Relaxed surfaces of CdAuAg3 (Cm)

Miller indices refer to the conventional cell with roughly a = 9.3 Å, b = 4.1 Å, c = 6.6 Å, beta = 135.0°. A slab's termination, or an adsorbate's site, needn't be the most stable one. Unless it was free, the lattice is the bulk crystal's, which may come from another functional.

A (31-2) slab (12 Ag, 4 Au and 4 Cd atoms), relaxed in r2SCAN with the first 10 atoms held:
20
Lattice="5.0876 0 0 -2.4895 7.3196 0 0 0 21.5929" pbc="T T F"
Cd 0.014 0.024 5.856
Ag 2.562 1.478 5.949
Au 0.021 2.928 6.002
Ag 2.592 4.397 5.951
Ag 0.054 5.845 5.974
Ag 1.707 0.024 8.343
Cd 1.698 2.964 8.35
Ag -0.822 4.427 8.342
Au 1.736 5.886 8.345
Ag 4.232 1.492 8.359
Ag 3.372 0.055 10.728
Au 0.857 1.518 10.715
Ag 3.421 2.955 10.705
Ag 0.836 4.437 10.725
Cd -1.672 5.923 10.721
Ag 5.044 0.062 13.11
Ag -0.016 3.016 13.097
Au 2.56 4.465 13.051
Ag 0.033 5.924 13.128
Cd 2.509 1.562 13.222

A (31-2) slab with H added as an adsorbate (12 Ag, 4 Au, 4 Cd and 1 H atoms), relaxed in r2SCAN with the first 10 atoms held:
21
Lattice="5.0876 0 0 -2.4895 7.3196 0 0 0 21.5929" pbc="T T F"
Cd 2.509 1.571 5.858
Ag 5.043 0.071 5.967
Ag -0.013 3.029 5.976
Au 2.562 4.476 6.006
Ag 0.033 5.936 5.952
Ag 0.854 4.451 8.342
Ag 3.377 0.066 8.359
Au 0.848 1.525 8.355
Ag 3.417 2.983 8.358
Cd -1.679 5.923 8.351
Ag 4.221 1.499 10.721
Ag -0.839 4.437 10.695
Ag -0.791 7.319 10.738
Cd 1.699 2.977 10.758
Au 1.73 5.885 10.763
Ag 2.519 1.464 13.115
Au 0.034 2.905 13.135
Cd 5.059 0.047 13.209
Ag 2.585 4.425 13.167
Ag 0.041 5.873 13.165
H -0.729 4.241 14.037

A (31-2) slab with H added as an adsorbate (12 Ag, 4 Au, 4 Cd and 1 H atoms), relaxed in r2SCAN with the first 10 atoms held:
21
Lattice="5.0876 0 0 -2.4895 7.3196 0 0 0 21.5929" pbc="T T F"
Cd 0.014 0.024 5.856
Ag 2.562 1.478 5.949
Au 0.021 2.928 6.002
Ag 2.592 4.397 5.951
Ag 0.054 5.845 5.974
Ag 1.707 0.024 8.343
Cd 1.698 2.964 8.35
Ag -0.822 4.427 8.342
Au 1.736 5.886 8.345
Ag 4.232 1.492 8.359
Ag 3.4 0.056 10.727
Au 0.852 1.485 10.726
Ag 3.4 2.992 10.741
Ag 0.856 4.432 10.72
Cd -1.639 5.917 10.748
Ag -0.015 2.994 13.077
Au 2.613 4.441 13.129
Ag -0.002 0.09 13.178
Cd 2.514 1.578 13.217
Ag 0.077 5.937 13.173
H 1.888 5.744 14.082

A (31-2) slab with H added as an adsorbate (12 Ag, 4 Au, 4 Cd and 1 H atoms), relaxed in r2SCAN with the first 10 atoms held:
21
Lattice="5.0876 0 0 -2.4895 7.3196 0 0 0 21.5929" pbc="T T F"
Cd 0.014 0.024 5.856
Ag 2.562 1.478 5.949
Au 0.021 2.928 6.002
Ag 2.592 4.397 5.951
Ag 0.054 5.845 5.974
Ag 1.707 0.024 8.343
Cd 1.698 2.964 8.35
Ag -0.822 4.427 8.342
Au 1.736 5.886 8.345
Ag 4.232 1.492 8.359
Au 0.839 1.49 10.709
Ag 3.407 2.99 10.715
Cd -1.668 5.918 10.694
Ag 3.372 0.049 10.773
Ag 0.845 4.456 10.766
Ag 0.031 3.009 13.082
Au 2.552 4.479 13.104
Ag 5.04 0.093 13.157
Cd 2.548 1.607 13.198
Ag 0.019 5.966 13.188
H -1.774 5.754 14.085

A (31-2) slab with Cl added as an adsorbate (12 Ag, 4 Au, 4 Cd and 1 Cl atoms), relaxed in r2SCAN with the first 10 atoms held:
21
Lattice="5.0876 0 0 -2.4895 7.3196 0 0 0 21.5929" pbc="T T F"
Cd 2.509 1.571 5.858
Ag 5.043 0.071 5.967
Ag -0.013 3.029 5.976
Au 2.562 4.476 6.006
Ag 0.033 5.936 5.952
Ag 0.854 4.451 8.342
Ag 3.377 0.066 8.359
Au 0.848 1.525 8.355
Ag 3.417 2.983 8.358
Cd -1.679 5.923 8.351
Ag 4.203 1.461 10.69
Cd 1.697 3.003 10.691
Ag -0.843 4.448 10.737
Ag 1.685 0.016 10.769
Au 1.728 5.905 10.763
Au -0.003 2.921 13.025
Ag 2.557 1.499 13.082
Ag 2.581 4.328 13.124
Ag -0.007 5.825 13.09
Cd 0.078 0.116 13.204
Cl 1.761 5.955 15.111

A (31-2) slab with Cl added as an adsorbate (12 Ag, 4 Au, 4 Cd and 1 Cl atoms), relaxed in r2SCAN with the first 10 atoms held:
21
Lattice="5.0876 0 0 -2.4895 7.3196 0 0 0 21.5929" pbc="T T F"
Cd 0.014 0.024 5.856
Ag 2.562 1.478 5.949
Au 0.021 2.928 6.002
Ag 2.592 4.397 5.951
Ag 0.054 5.845 5.974
Ag 1.707 0.024 8.343
Cd 1.698 2.964 8.35
Ag -0.822 4.427 8.342
Au 1.736 5.886 8.345
Ag 4.232 1.492 8.359
Au 0.877 1.511 10.726
Ag 3.42 2.956 10.677
Ag 0.816 4.462 10.705
Cd -1.678 5.94 10.707
Ag 3.364 0.057 10.778
Ag -0.029 2.999 13.035
Au 2.526 4.448 13.011
Ag 4.96 0.023 13.085
Ag 0.023 5.814 13.139
Cd 2.56 1.655 13.193
Cl 1.594 0.142 15.085

A (31-2) slab with Cl added as an adsorbate (12 Ag, 4 Au, 4 Cd and 1 Cl atoms), relaxed in r2SCAN with the first 10 atoms held:
21
Lattice="5.0876 0 0 -2.4895 7.3196 0 0 0 21.5929" pbc="T T F"
Cd 0.014 0.024 5.856
Ag 2.562 1.478 5.949
Au 0.021 2.928 6.002
Ag 2.592 4.397 5.951
Ag 0.054 5.845 5.974
Ag 1.707 0.024 8.343
Cd 1.698 2.964 8.35
Ag -0.822 4.427 8.342
Au 1.736 5.886 8.345
Ag 4.232 1.492 8.359
Ag 3.442 2.958 10.726
Ag 0.839 4.42 10.705
Cd -1.661 5.952 10.687
Ag 3.383 0.064 10.766
Au 0.878 1.526 10.751
Au 2.581 4.474 13.004
Ag -0.01 3.063 13.127
Ag 0.05 5.897 13.089
Ag 2.512 7.304 13.123
Cd 2.599 1.591 13.179
Cl 0.891 1.42 15.131

A (31-2) slab with Cl added as an adsorbate (12 Ag, 4 Au, 4 Cd and 1 Cl atoms), relaxed in r2SCAN with the first 10 atoms held:
21
Lattice="5.0876 0 0 -2.4895 7.3196 0 0 0 21.5929" pbc="T T F"
Cd 2.509 1.571 5.858
Ag 5.043 0.071 5.967
Ag -0.013 3.029 5.976
Au 2.562 4.476 6.006
Ag 0.033 5.936 5.952
Ag 0.854 4.451 8.342
Ag 3.377 0.066 8.359
Au 0.848 1.525 8.355
Ag 3.417 2.983 8.358
Cd -1.679 5.923 8.351
Ag 1.71 0.003 10.733
Ag 4.221 1.482 10.708
Cd 1.681 2.968 10.706
Au 1.722 5.872 10.732
Ag -0.846 4.431 10.764
Au -0.032 2.806 13.036
Ag 2.542 1.461 13.1
Ag 2.654 4.387 13.101
Ag 0.022 5.921 13.124
Cd 0.014 0.006 13.167
Cl 0.958 4.378 15.058
